Relaxed point defects in Ba3SrTi4O12 (I4mm)

Each is one defect in a periodic cell, named by the atoms that it adds and removes. Nearby atoms may have rearranged, and its site needn't be the most stable one. Unless it was free, the lattice is the bulk crystal's, which may come from another functional.

Al in place of one Ti atom (AlBa12O48Sr4Ti15, charge -1), loosely relaxed in r2SCAN:
80
Lattice="-7.9115 7.9115 0 7.9115 7.9115 0 0 7.9115 -8.1232" pbc="T T T"
Sr 3.919 11.86 -8.074
Sr 3.897 19.744 -8.068
O 0.022 9.874 -6.153
O 2 11.846 -6.182
O -1.978 11.876 -6.195
O -3.934 13.832 -6.189
O 3.981 13.819 -6.191
O 0.017 13.855 -6.177
O -5.945 15.837 -6.154
O -1.964 15.826 -6.186
O 1.984 15.813 -6.182
O 5.96 15.814 -6.18
O -3.979 17.818 -6.176
O 0.012 17.79 -6.175
O 3.984 17.818 -6.19
O -1.988 19.774 -6.198
O 2.008 19.772 -6.195
O 0.018 21.762 -6.177
Al 1.966 9.888 -6.069
Ti -2.011 13.849 -6.053
Ti 1.937 13.799 -6.059
Ti -5.976 13.908 -6.055
Ti 5.902 13.852 -6.051
Ti -2.052 17.799 -6.059
Ti 1.948 17.796 -6.068
Ti -1.94 9.884 -6.049
O -1.94 9.861 -4.183
O -5.946 13.868 -4.188
O -1.939 13.877 -4.196
O 1.964 13.871 -4.19
O 5.966 13.868 -4.197
O -1.942 17.773 -4.194
O 1.959 17.773 -4.193
Sr 0.008 7.947 -4.06
Ba 3.932 7.933 -4.098
O 1.949 9.858 -4.143
Ba 3.923 11.845 -4.1
Ba -3.974 11.86 -4.105
Ba 0.011 11.855 -4.1
Sr -0.013 15.83 -4.052
Ba 3.943 15.832 -4.098
Ba -0.004 19.781 -4.092
O 0.031 5.945 -2.124
O -1.94 7.912 -2.137
O 1.979 7.894 -2.126
O -3.937 9.898 -2.104
O 0.012 9.871 -2.121
Ti 1.937 9.89 -2.08
O 3.994 9.898 -2.11
O -5.901 11.857 -2.108
O -1.961 11.866 -2.129
O 2.005 11.882 -2.114
O 5.947 11.867 -2.125
O -3.928 13.839 -2.118
O 3.985 13.837 -2.114
O 0.03 13.87 -2.131
O -1.932 15.823 -2.144
O 1.983 15.829 -2.122
O 0.034 17.782 -2.119
Ti -2.023 5.929 -1.993
Ti 1.935 5.929 -1.998
Ti -5.967 9.894 -1.958
Ti -2.023 9.895 -1.992
Ti 5.889 9.897 -1.993
Ti -2.027 13.84 -1.991
Ti 1.937 13.838 -1.995
O 2.006 9.913 -0.16
O -1.995 5.904 -0.135
O 2.02 5.894 -0.132
O -5.905 9.917 -0.082
O -2.003 9.918 -0.128
O 5.932 9.916 -0.133
O -1.989 13.823 -0.134
O 2.014 13.831 -0.128
Ba -0.004 3.954 -0.013
Ba -3.969 7.92 -0.009
Ba -0.007 7.917 -0.021
Ba 3.935 7.931 -0.012
Ba 0.004 11.859 -0.016
Ba -0.007 15.829 -0.019

Al in place of one Ti atom (AlBa12O48Sr4Ti15, charge +1), loosely relaxed in r2SCAN:
80
Lattice="-7.9115 7.9115 0 7.9115 7.9115 0 0 7.9115 -8.1232" pbc="T T T"
Sr -3.976 11.909 -8.076
Ba -0.028 19.804 -8.121
Al 2.188 9.919 -6.404
O 2.103 11.886 -6.29
O -5.8 15.769 -6.312
O -1.895 7.959 -6.163
O -1.911 11.811 -6.18
O -3.895 13.76 -6.201
O 0.031 13.839 -6.172
O 4.008 13.874 -6.194
O -1.959 15.811 -6.174
O 1.982 15.845 -6.157
O -3.934 17.817 -6.185
O -0.004 17.786 -6.155
O 3.969 17.82 -6.155
O 2.009 19.739 -6.172
O -1.983 19.789 -6.192
O 0.03 21.785 -6.172
Ti 1.947 13.796 -6.068
Ti -5.966 13.923 -6.068
Ti -2.005 13.861 -6.051
Ti 5.906 13.856 -6.055
Ti -2.011 17.806 -6.051
Ti -2.144 9.894 -6.013
Ti 1.882 17.8 -6.007
O 0.406 9.806 -5.811
O 1.472 9.785 -4.683
O -1.962 9.867 -4.17
O 1.969 13.841 -4.195
O -5.945 13.903 -4.19
O -1.953 13.892 -4.186
O 5.963 13.863 -4.189
O -1.952 17.777 -4.194
Ba 3.916 7.923 -4.108
Ba -3.989 11.905 -4.07
Ba -0.04 11.898 -4.072
Ba 3.933 11.872 -4.11
Ba 7.903 11.885 -4.09
Ba 3.923 15.794 -4.065
O 1.947 17.774 -4.132
Sr -0.079 7.87 -4.009
Sr -0.024 15.812 -4.039
O 1.961 7.968 -2.176
O 1.994 11.815 -2.169
O 0.025 5.947 -2.125
O -1.939 7.901 -2.133
O -3.942 9.901 -2.102
O 0.026 9.883 -2.093
O 3.947 9.897 -2.134
O -5.904 11.876 -2.097
O -1.984 11.884 -2.102
O 5.945 11.852 -2.121
O 3.98 13.81 -2.116
O -3.935 13.866 -2.108
O 0.025 13.874 -2.12
O -1.937 15.84 -2.14
O 1.977 15.813 -2.114
O 0.031 17.786 -2.105
Ti -2.024 5.913 -1.995
Ti 1.94 5.951 -2.009
Ti -5.966 9.897 -2.023
Ti -2.021 9.902 -1.985
Ti 5.892 9.898 -1.98
Ti 1.942 13.835 -2.007
Ti -2.024 13.864 -1.995
Ti 1.92 9.902 -1.846
O 2.013 5.954 -0.153
O 2.029 13.757 -0.158
O -1.985 5.885 -0.129
Ba -3.924 7.875 -0.073
O -5.892 9.914 -0.095
O -1.998 9.916 -0.126
O 2.016 9.924 -0.059
O 5.956 9.909 -0.094
O -1.989 13.845 -0.126
Ba 0.004 3.969 -0.019
Sr 3.979 4.015 -0.037
Ba -0.027 7.891 -0.005
Ba 3.95 7.904 -0.015
Ba 0.008 15.817 -0.016

Cr in place of one Ti atom (Ba12CrO48Sr4Ti15, charge +2), loosely relaxed in r2SCAN:
80
Lattice="-7.9115 7.9115 0 7.9115 7.9115 0 0 7.9115 -8.1232" pbc="T T T"
Sr -3.973 19.757 -8.12
O 2.045 8.151 -6.213
O 0.176 9.879 -6.164
O 2.07 11.596 -6.224
O -1.97 11.843 -6.204
O -3.944 13.842 -6.198
O 0.053 13.791 -6.189
O 3.957 13.796 -6.2
O -7.862 13.915 -6.18
O -1.928 15.807 -6.176
O 1.974 15.81 -6.162
O 5.965 15.833 -6.195
O -3.942 17.811 -6.169
O 0.023 17.792 -6.166
O 3.954 17.82 -6.178
O -1.964 19.785 -6.191
O 2.001 19.795 -6.177
Ti -2.124 9.9 -6.079
Ti -5.969 13.749 -6.074
Ti -2.018 13.865 -6.066
Ti 5.89 13.855 -6.068
Ti 1.936 13.955 -6.065
Cr 1.867 9.872 -5.959
Ti -2.049 17.808 -6.048
Ti 1.88 17.796 -6.028
O 1.964 9.869 -4.284
O -1.903 9.853 -4.226
O 1.977 13.822 -4.219
O -5.947 13.92 -4.227
O -1.943 13.87 -4.203
O 5.966 13.879 -4.203
O -1.953 17.775 -4.191
O 1.952 17.778 -4.196
Ba -3.961 11.874 -4.071
Ba -0.034 11.896 -4.064
Ba 3.957 11.879 -4.076
Ba 7.879 11.88 -4.065
Ba -3.957 15.815 -4.078
Ba 3.955 15.822 -4.065
Sr -0.073 7.852 -3.987
Sr -0.06 15.828 -4.001
O 1.976 15.807 -2.156
O 0.03 5.956 -2.121
O -1.938 7.908 -2.138
O 1.986 7.924 -2.123
O -3.925 9.9 -2.135
O 0.045 9.868 -2.142
O 3.964 9.898 -2.101
O -5.911 11.882 -2.138
O -1.964 11.866 -2.126
O 2.008 11.852 -2.106
O 5.935 11.864 -2.104
O -3.932 13.835 -2.108
O 3.979 13.83 -2.098
O 0.03 13.861 -2.124
O -1.946 15.824 -2.131
O 0.011 17.78 -2.137
Ti -2.026 5.931 -1.979
Ti 1.947 5.927 -1.975
Ti -5.973 9.898 -1.994
Ti -2.022 9.897 -1.998
Ti 5.895 9.895 -1.986
Ti -2.024 13.837 -1.985
Ti 1.942 13.854 -1.982
Ti 1.948 9.9 -1.895
O -5.9 9.916 -0.169
O -1.994 5.908 -0.122
O 2.023 5.881 -0.102
O -1.997 9.917 -0.137
O 2.01 9.918 -0.074
O 5.929 9.908 -0.105
O -1.992 13.821 -0.128
O 2.017 13.835 -0.106
Sr -3.952 3.987 -0.02
Ba -0.008 3.955 -0.043
Ba -3.963 7.932 -0.036
Ba -0.037 7.905 -0.04
Ba 3.958 7.898 -0.039
Ba -0.035 11.877 -0.034
Ba -0.005 15.824 -0.048

Cr in place of one Ti atom (Ba12CrO48Sr4Ti15, atomic moments summing to 1.8 μB), relaxed in r2SCAN:
80
Lattice="-7.9115 7.9115 0 7.9115 7.9115 0 0 7.9115 -8.1232" pbc="T T T"
Sr -3.991 11.884 -8.081
Sr 3.913 11.87 -8.084
O 0.101 9.883 -6.2
O -1.971 11.865 -6.198
O 2.009 11.891 -6.177
O -3.932 13.812 -6.188
O 3.983 13.837 -6.188
O 0.014 13.871 -6.17
O -5.94 15.797 -6.15
O -1.975 15.828 -6.187
O 1.989 15.833 -6.182
O 5.973 15.823 -6.186
O -3.99 17.823 -6.209
O 0.004 17.788 -6.164
O 4 17.816 -6.18
O -1.998 19.77 -6.202
O 2.017 19.755 -6.196
O 0.016 21.743 -6.172
Ti -2.028 9.887 -6.068
Cr 1.942 9.89 -6.066
Ti -2.009 13.85 -6.052
Ti 5.903 13.852 -6.052
Ti -2.029 17.799 -6.061
Ti 1.935 13.831 -6.049
Ti -5.979 13.883 -6.045
Ti 1.914 17.797 -6.032
O 1.974 9.865 -4.275
O -1.912 9.856 -4.211
O -5.947 13.851 -4.177
O -1.941 13.875 -4.194
O 1.962 13.882 -4.18
O 5.968 13.871 -4.194
O -1.963 17.776 -4.205
O 1.959 17.775 -4.175
Ba -3.971 11.868 -4.087
Ba 0.003 11.858 -4.1
Ba 3.931 11.863 -4.096
Ba -3.978 15.828 -4.093
Ba 3.942 15.822 -4.084
Ba -0.014 19.78 -4.083
Sr -0.011 7.922 -4.05
Sr -0.025 15.815 -4.033
O 0.029 5.952 -2.126
O -1.935 7.912 -2.139
O 1.983 7.915 -2.136
O -3.925 9.897 -2.115
O 0.043 9.868 -2.139
O 3.976 9.896 -2.115
O -5.903 11.861 -2.105
O -1.959 11.864 -2.129
O 2.008 11.862 -2.117
O 5.945 11.862 -2.122
O -3.928 13.837 -2.114
O 3.982 13.835 -2.112
O 0.03 13.865 -2.13
O -1.935 15.827 -2.141
O 1.982 15.827 -2.116
O 0.029 17.782 -2.118
Ti -2.027 5.928 -1.992
Ti 1.937 5.932 -1.999
Ti -5.971 9.895 -1.975
Ti -2.025 9.895 -1.992
Ti 1.949 9.896 -1.961
Ti 5.887 9.896 -1.987
Ti -2.025 13.837 -1.994
Ti 1.937 13.842 -1.997
O -1.995 5.909 -0.132
O 2.016 5.909 -0.131
O -5.889 9.921 -0.101
O -1.993 9.911 -0.131
O 2.014 9.915 -0.124
O 5.924 9.91 -0.124
O -1.992 13.822 -0.134
O 2.016 13.811 -0.129
Ba -0.004 3.96 -0.014
Ba -3.979 7.911 -0.016
Ba -0.016 7.903 -0.022
Ba 3.942 7.904 -0.019
Ba -0.016 11.875 -0.018
Ba -0.002 15.82 -0.017

Cr in place of one Ti atom (Ba12CrO48Sr4Ti15, charge -2, atomic moments summing to 3.6 μB), loosely relaxed in r2SCAN:
80
Lattice="-7.9115 7.9115 0 7.9115 7.9115 0 0 7.9115 -8.1232" pbc="T T T"
Sr 3.949 11.865 -8.104
Sr 3.931 19.754 -8.111
O -0.031 9.871 -6.152
O -2 11.87 -6.197
O 2.001 11.893 -6.177
O -3.948 13.823 -6.185
O 3.966 13.831 -6.187
O 0.001 13.86 -6.177
O -5.948 15.796 -6.151
O -1.965 15.819 -6.189
O 1.97 15.822 -6.179
O 5.937 15.817 -6.188
O -3.934 17.821 -6.174
O -0.004 17.788 -6.173
O 3.949 17.819 -6.188
O -1.99 19.781 -6.198
O 1.998 19.775 -6.192
O 0 21.759 -6.175
Ti -1.944 9.884 -6.061
Cr 1.977 9.89 -6.121
Ti -1.987 13.848 -6.056
Ti 1.961 13.819 -6.067
Ti 5.925 13.849 -6.054
Ti -5.953 13.883 -6.062
Ti -2.009 17.798 -6.062
Ti 1.97 17.797 -6.082
O -1.961 9.861 -4.185
O -5.952 13.855 -4.181
O -1.944 13.875 -4.196
O 1.957 13.883 -4.186
O 5.965 13.871 -4.195
O -1.935 17.771 -4.185
O 1.952 17.773 -4.186
Sr 0.031 7.947 -4.05
Ba 3.938 7.936 -4.096
O 1.946 9.858 -4.115
Ba 0.014 11.848 -4.097
Ba 3.936 11.842 -4.098
Ba -3.958 11.858 -4.09
Ba 3.953 15.831 -4.084
Ba -0.001 19.775 -4.085
Sr 0.006 15.83 -4.029
O -0.001 5.947 -2.126
O -1.965 7.911 -2.129
O 1.959 7.897 -2.124
O -3.967 9.901 -2.1
O -0.02 9.871 -2.116
Ti 1.977 9.889 -2.075
O 3.963 9.9 -2.101
O -5.926 11.86 -2.109
O -1.988 11.868 -2.119
O 1.985 11.88 -2.11
O 5.927 11.866 -2.12
O -3.955 13.834 -2.115
O 3.955 13.838 -2.115
O 0.001 13.866 -2.129
O -1.958 15.824 -2.133
O 1.96 15.829 -2.123
O 0.001 17.784 -2.114
Ti -1.99 5.929 -1.994
Ti 1.973 5.93 -1.998
Ti -5.932 9.894 -1.979
Ti -1.984 9.893 -1.998
Ti 5.923 9.894 -2.001
Ti -1.99 13.841 -1.995
Ti 1.974 13.838 -1.996
O -1.998 5.907 -0.119
O 2.017 5.902 -0.114
O -5.9 9.919 -0.08
O -2.001 9.919 -0.116
O 2.005 9.917 -0.124
O 5.916 9.915 -0.115
O -1.996 13.819 -0.12
O 2.013 13.822 -0.112
Ba 0.009 3.954 -0.026
Ba -3.965 7.917 -0.027
Ba 0.015 7.917 -0.046
Ba 3.94 7.923 -0.041
Ba 0.016 11.86 -0.038
Ba 0.013 15.825 -0.035

Cr in place of one Ti atom (Ba12CrO48Sr4Ti15, charge -1, atomic moments summing to 2.7 μB), loosely relaxed in r2SCAN:
80
Lattice="-7.9115 7.9115 0 7.9115 7.9115 0 0 7.9115 -8.1232" pbc="T T T"
Sr 3.931 11.872 -8.084
Sr 3.911 19.753 -8.079
O -0.035 9.872 -6.151
O -1.994 11.873 -6.196
O 2.004 11.898 -6.183
O -3.942 13.825 -6.187
O 3.973 13.828 -6.189
O 0.007 13.863 -6.173
O -5.947 15.792 -6.152
O -1.962 15.821 -6.185
O 1.978 15.825 -6.182
O 5.942 15.813 -6.181
O -3.931 17.821 -6.178
O 0.009 17.788 -6.172
O 3.958 17.817 -6.19
O -1.985 19.777 -6.198
O 2.004 19.77 -6.198
O 0.007 21.754 -6.173
Ti -1.96 9.884 -6.052
Cr 1.969 9.891 -6.111
Ti -1.998 13.848 -6.051
Ti 1.949 13.824 -6.059
Ti -5.966 13.882 -6.053
Ti -2.018 17.799 -6.058
Ti 1.955 17.798 -6.059
Ti 5.915 13.851 -6.048
O -1.957 9.862 -4.18
O -5.947 13.852 -4.177
O -1.94 13.875 -4.193
O 1.961 13.883 -4.183
O 5.967 13.868 -4.192
O -1.932 17.771 -4.185
O 1.958 17.774 -4.179
Ba 3.927 7.936 -4.104
Sr 0.02 7.955 -4.075
O 1.951 9.859 -4.114
Ba 0.016 11.847 -4.109
Ba 3.925 11.843 -4.109
Ba -3.967 11.858 -4.103
Sr -0.01 15.828 -4.051
Ba 3.946 15.831 -4.092
Ba -0.004 19.777 -4.093
O 0.029 5.944 -2.126
O -1.939 7.911 -2.138
O 1.977 7.895 -2.123
O -3.936 9.9 -2.099
O 0.011 9.87 -2.118
Ti 1.942 9.89 -2.062
O 3.99 9.899 -2.107
O -5.9 11.857 -2.104
O -1.963 11.867 -2.129
O 2.005 11.881 -2.112
O 5.947 11.866 -2.127
O -3.928 13.836 -2.118
O 3.982 13.835 -2.117
O 0.03 13.868 -2.131
O -1.933 15.824 -2.141
O 1.984 15.83 -2.118
O 0.033 17.784 -2.112
Ti -2.027 5.929 -1.993
Ti 1.934 5.934 -2.001
Ti -5.964 9.894 -1.975
Ti -2.018 9.894 -1.996
Ti 5.89 9.896 -2
Ti -2.027 13.841 -1.995
Ti 1.936 13.84 -1.997
O -1.996 5.907 -0.134
O 2.018 5.901 -0.129
O -5.898 9.92 -0.091
O -1.996 9.914 -0.129
O 2.009 9.916 -0.147
O 5.92 9.913 -0.131
O -1.991 13.823 -0.135
O 2.015 13.821 -0.126
Ba -0.007 3.957 -0.011
Ba -3.969 7.911 -0.014
Ba -0.002 7.914 -0.028
Ba 3.935 7.923 -0.023
Ba 0.001 11.862 -0.023
Ba -0.004 15.823 -0.016

Cr in place of one Ti atom (Ba12CrO48Sr4Ti15, charge +1, atomic moments summing to 0.9 μB), loosely relaxed in r2SCAN:
80
Lattice="-7.9115 7.9115 0 7.9115 7.9115 0 0 7.9115 -8.1232" pbc="T T T"
Sr 3.939 11.839 -8.106
O 2.022 8.122 -6.216
O 2.043 11.621 -6.226
O -1.981 11.854 -6.196
O 0.052 13.799 -6.191
O 3.96 13.783 -6.203
O -7.861 13.911 -6.185
O -3.94 13.856 -6.199
O -1.914 15.806 -6.174
O 1.986 15.805 -6.171
O 5.949 15.823 -6.184
O 0.048 17.794 -6.17
O 3.969 17.82 -6.184
O -1.951 19.787 -6.188
O 2.014 19.803 -6.186
Ti -2.058 9.896 -6.057
O 0.06 9.865 -6.121
Ti -5.966 13.769 -6.073
Ti -2.015 13.864 -6.057
Ti 1.939 13.943 -6.065
Ti 5.893 13.85 -6.058
O -3.901 17.808 -6.15
Ti -2.042 17.808 -6.051
Cr 1.868 9.873 -6.004
Ti 1.91 17.801 -6.042
O -1.954 9.863 -4.192
O 1.928 9.852 -4.228
O 1.974 13.825 -4.219
O -5.947 13.919 -4.226
O -1.936 13.872 -4.2
O 5.965 13.875 -4.201
O -1.928 17.77 -4.184
O 1.967 17.783 -4.202
Ba -3.963 11.884 -4.078
Ba -0.015 11.876 -4.083
Ba 3.939 11.861 -4.092
Ba 7.888 11.884 -4.075
Ba -3.966 15.827 -4.087
Ba 3.95 15.814 -4.069
Sr -0.046 7.902 -4.017
Sr -0.053 15.832 -4.008
O 1.976 15.809 -2.154
O 0.032 5.955 -2.117
O -1.941 7.91 -2.136
O 1.98 7.916 -2.12
O -3.935 9.903 -2.113
O 0.027 9.871 -2.119
O 3.972 9.899 -2.111
O -5.911 11.877 -2.133
O -1.964 11.867 -2.124
O 2.003 11.858 -2.109
O 5.936 11.867 -2.116
O -3.934 13.839 -2.109
O 3.98 13.828 -2.103
O 0.031 13.861 -2.124
O -1.943 15.82 -2.138
O 0.019 17.782 -2.142
Ti -2.026 5.931 -1.988
Ti 1.943 5.925 -1.978
Ti -5.972 9.895 -1.986
Ti -2.02 9.898 -1.994
Ti 5.894 9.896 -2.001
Ti -2.028 13.839 -1.989
Ti 1.941 13.853 -1.985
Ti 1.945 9.897 -1.941
O -5.913 9.911 -0.154
O -1.993 5.905 -0.128
O 2.019 5.877 -0.105
O -1.997 9.917 -0.128
O 2.018 9.918 -0.099
O 5.921 9.912 -0.128
O -1.99 13.822 -0.13
O 2.015 13.838 -0.111
Ba -0.016 3.936 -0.028
Ba -3.961 7.934 -0.03
Ba -0.029 7.919 -0.037
Ba 3.957 7.914 -0.036
Ba -0.025 11.863 -0.027
Sr 3.957 11.87 -0.006
Ba -0.016 15.843 -0.04

N in place of one O atom (Ba12NO47Sr4Ti16, charge -1), loosely relaxed in r2SCAN:
80
Lattice="-7.9115 7.9115 0 7.9115 7.9115 0 0 7.9115 -8.1232" pbc="T T T"
Sr 3.911 11.852 -8.08
Sr 3.901 19.748 -8.111
O -0.006 9.881 -6.187
O -1.978 11.869 -6.198
O 2.014 11.882 -6.198
O -3.93 13.824 -6.195
O 3.985 13.824 -6.191
O 0.022 13.853 -6.182
O -5.926 15.8 -6.191
O -1.955 15.821 -6.192
O 1.987 15.812 -6.184
O 5.961 15.815 -6.185
O -3.93 17.819 -6.186
O 0.012 17.785 -6.175
O 3.992 17.818 -6.19
O -1.977 19.776 -6.199
O 2.016 19.786 -6.2
O 0.022 21.761 -6.181
Ti -1.989 9.882 -6.052
Ti -2.017 13.844 -6.062
Ti 1.932 13.839 -6.055
Ti 5.896 13.847 -6.06
Ti -5.979 13.866 -6.058
Ti -2.019 17.794 -6.059
Ti 1.94 17.8 -6.108
Ti 1.939 9.877 -5.936
O -1.936 9.854 -4.188
O -5.949 13.874 -4.191
O -1.943 13.874 -4.202
O 1.967 13.863 -4.189
O 5.981 13.874 -4.198
O -1.943 17.769 -4.194
O 1.964 17.772 -4.207
N 1.962 9.863 -4.115
Ba -3.973 11.856 -4.099
Ba -0.025 11.878 -4.076
Ba 3.957 11.874 -4.081
Ba -3.952 15.812 -4.08
Ba 3.937 15.825 -4.095
Ba 0 19.764 -4.096
Sr -0.032 7.911 -4.038
Sr -0.015 15.828 -4.042
O 0.026 5.952 -2.13
O -1.937 7.908 -2.135
O 1.984 7.891 -2.096
O -3.927 9.894 -2.128
O 0.004 9.87 -2.087
Ti 1.927 9.877 -2.105
O 4.001 9.902 -2.084
O -5.908 11.875 -2.137
O -1.972 11.867 -2.122
O 2.014 11.888 -2.087
O 5.955 11.869 -2.125
O -3.925 13.833 -2.112
O 3.986 13.84 -2.111
O 0.026 13.866 -2.124
O -1.937 15.817 -2.135
O 1.979 15.821 -2.146
O 0.02 17.778 -2.144
Ti -2.022 5.923 -1.985
Ti 1.942 5.921 -1.994
Ti -5.971 9.887 -2.012
Ti -2.023 9.896 -1.994
Ti 5.891 9.894 -1.993
Ti -2.02 13.838 -1.987
Ti 1.94 13.834 -1.995
O -5.89 9.925 -0.179
O -1.985 5.913 -0.13
O 2.017 5.885 -0.13
O -2.015 9.91 -0.128
O 2.022 9.918 -0.077
O 5.931 9.908 -0.131
O -1.987 13.824 -0.131
O 2.011 13.827 -0.128
Ba -0.003 3.94 -0.024
Ba -3.985 7.916 -0.022
Ba 0.005 7.919 -0.034
Ba 3.929 7.918 -0.028
Ba -0.003 11.849 -0.039
Ba 0.003 15.838 -0.031

N in place of one O atom (Ba12NO47Sr4Ti16, charge +1, atomic moments summing to 1.4 μB), loosely relaxed in r2SCAN:
80
Lattice="-7.9115 7.9115 0 7.9115 7.9115 0 0 7.9115 -8.1232" pbc="T T T"
Sr 3.948 11.888 -8.117
Sr 3.948 19.757 -8.117
O 0.044 9.874 -6.182
O -1.982 11.868 -6.193
O 2.023 11.917 -6.214
O -3.951 13.833 -6.193
O 3.984 13.837 -6.184
O 0.02 13.863 -6.169
N -5.93 15.822 -6.185
O -1.962 15.822 -6.183
O 1.991 15.822 -6.19
O 5.968 15.822 -6.183
O -3.95 17.811 -6.193
O 0.02 17.781 -6.169
O 3.984 17.807 -6.183
O 2.023 19.726 -6.214
O -1.982 19.774 -6.193
O 0.045 21.769 -6.182
Ti -2.02 9.879 -6.056
Ti 1.942 10.03 -6.071
Ti -5.969 13.703 -6.071
Ti -2.011 13.852 -6.053
Ti 5.892 13.854 -6.056
Ti -2.011 17.793 -6.053
Ti 1.926 13.89 -6.04
Ti 1.927 17.755 -6.04
O -1.937 9.857 -4.194
O 1.964 9.86 -4.221
O -5.948 13.872 -4.221
O -1.946 13.873 -4.194
O 1.959 13.879 -4.187
O 5.975 13.876 -4.194
O -1.946 17.77 -4.194
O 1.96 17.765 -4.187
Ba -3.96 11.851 -4.075
Ba -0.024 11.877 -4.07
Ba 3.952 11.881 -4.075
Ba 7.887 11.855 -4.07
Ba -3.95 15.822 -4.063
Ba 3.944 15.822 -4.075
Sr -0.064 7.911 -3.992
Sr -0.036 15.822 -4.017
O 0.024 5.954 -2.133
O -1.945 7.91 -2.134
O 1.977 7.91 -2.145
O -3.931 9.897 -2.108
O 0.024 9.866 -2.133
O 3.98 9.901 -2.114
O -5.908 11.863 -2.116
O -1.967 11.868 -2.124
O 2.003 11.868 -2.116
O 5.944 11.864 -2.124
O -3.931 13.831 -2.114
O 3.98 13.835 -2.108
O 0.027 13.866 -2.122
O -1.94 15.822 -2.137
O 1.978 15.822 -2.12
O 0.027 17.778 -2.122
Ti -2.023 5.923 -1.993
Ti 1.94 5.934 -1.989
Ti -5.972 9.891 -1.986
Ti -2.023 9.899 -1.993
Ti 1.94 9.887 -1.989
Ti 5.883 9.905 -1.991
Ti -2.029 13.828 -1.99
Ti 1.94 13.842 -1.986
O -1.993 5.91 -0.134
O 2.011 5.915 -0.137
Ba -3.938 7.91 -0.058
O -5.898 9.913 -0.111
O -1.994 9.911 -0.134
O 2.011 9.906 -0.137
O 5.917 9.915 -0.132
O -1.994 13.817 -0.132
O 2.014 13.82 -0.11
Ba -0.045 15.822 -0.06
Ba -0.029 3.97 -0.037
Ba -0.018 7.91 -0.03
Ba 3.944 7.91 -0.028
Ba -0.029 11.851 -0.037

N in place of one O atom (Ba12NO47Sr4Ti16, charge +3), loosely relaxed in r2SCAN:
80
Lattice="-7.9115 7.9115 0 7.9115 7.9115 0 0 7.9115 -8.1232" pbc="T T T"
Sr -3.941 11.908 -8.071
Ti 2.246 10.161 -6.504
O -1.929 11.828 -6.174
O 2.056 11.933 -6.151
O 3.992 13.848 -6.19
O -3.948 13.872 -6.17
O 0.043 13.864 -6.156
O -1.943 15.827 -6.161
O 5.972 15.826 -6.162
O 1.996 15.861 -6.155
O -1.962 19.773 -6.193
O 0.027 21.773 -6.156
O 1.856 8.115 -6.134
O 0.212 9.77 -6.122
Ti 5.898 13.868 -6.053
O 0.042 17.803 -6.145
O 3.972 17.825 -6.143
O -3.894 17.851 -6.133
O 2.015 19.792 -6.15
Ti -2.082 9.869 -6.018
Ti -6.001 13.746 -6.027
Ti -2.006 13.875 -6.046
Ti 1.941 13.928 -6.023
Ti -1.899 17.831 -6.026
Ti 1.949 17.774 -6.021
N 1.207 9.103 -5.272
O -1.911 9.836 -4.186
O 5.941 13.844 -4.169
O -5.962 13.903 -4.19
O -1.932 13.876 -4.177
O 1.976 13.881 -4.179
O -1.926 17.785 -4.179
O 1.968 17.781 -4.15
Ba -0.027 3.975 -4.052
Ba -3.93 11.899 -4.069
Ba -0.016 11.857 -4.072
Ba 3.997 11.918 -4.06
Ba -3.967 15.821 -4.084
Sr -0.043 15.803 -4.016
Ba 3.958 15.804 -4.047
Sr -0.202 7.726 -3.816
O 2.003 11.808 -2.156
O 0.012 5.926 -2.067
O -1.973 7.877 -2.069
O 1.978 7.941 -2.143
O 0.07 9.849 -2.139
Ti -5.964 9.929 -2.14
O -3.91 9.903 -2.143
O 3.942 9.885 -2.139
O 5.929 11.849 -2.082
O -5.898 11.872 -2.148
O -1.956 11.869 -2.109
O -3.923 13.844 -2.104
O 3.965 13.806 -2.063
O 0.035 13.862 -2.131
O -1.934 15.831 -2.149
O 1.988 15.815 -2.115
O 0.044 17.787 -2.114
Ti 1.962 5.955 -1.977
Ti -2.018 9.915 -1.974
Ti 5.887 9.9 -1.977
Ti -1.99 13.874 -2.02
Ti 1.949 13.868 -1.975
Ti -2.047 5.901 -1.933
Ti 1.954 9.905 -1.807
O -5.823 9.987 -0.203
Ba -0.028 3.993 -0.052
O -2.01 5.884 -0.075
O 2.031 5.918 -0.129
Ba -3.923 7.902 -0.052
O -1.98 9.922 -0.122
O 5.934 9.902 -0.111
Sr -3.838 12.009 -0.131
O -1.976 13.839 -0.14
O 2.009 13.84 -0.099
Ba -0.028 15.81 -0.064
Ba -0.033 7.895 -0.001
Ba 3.98 7.898 -0.02
O 2.029 9.938 -0.016
Ba -0.026 11.902 -0.027
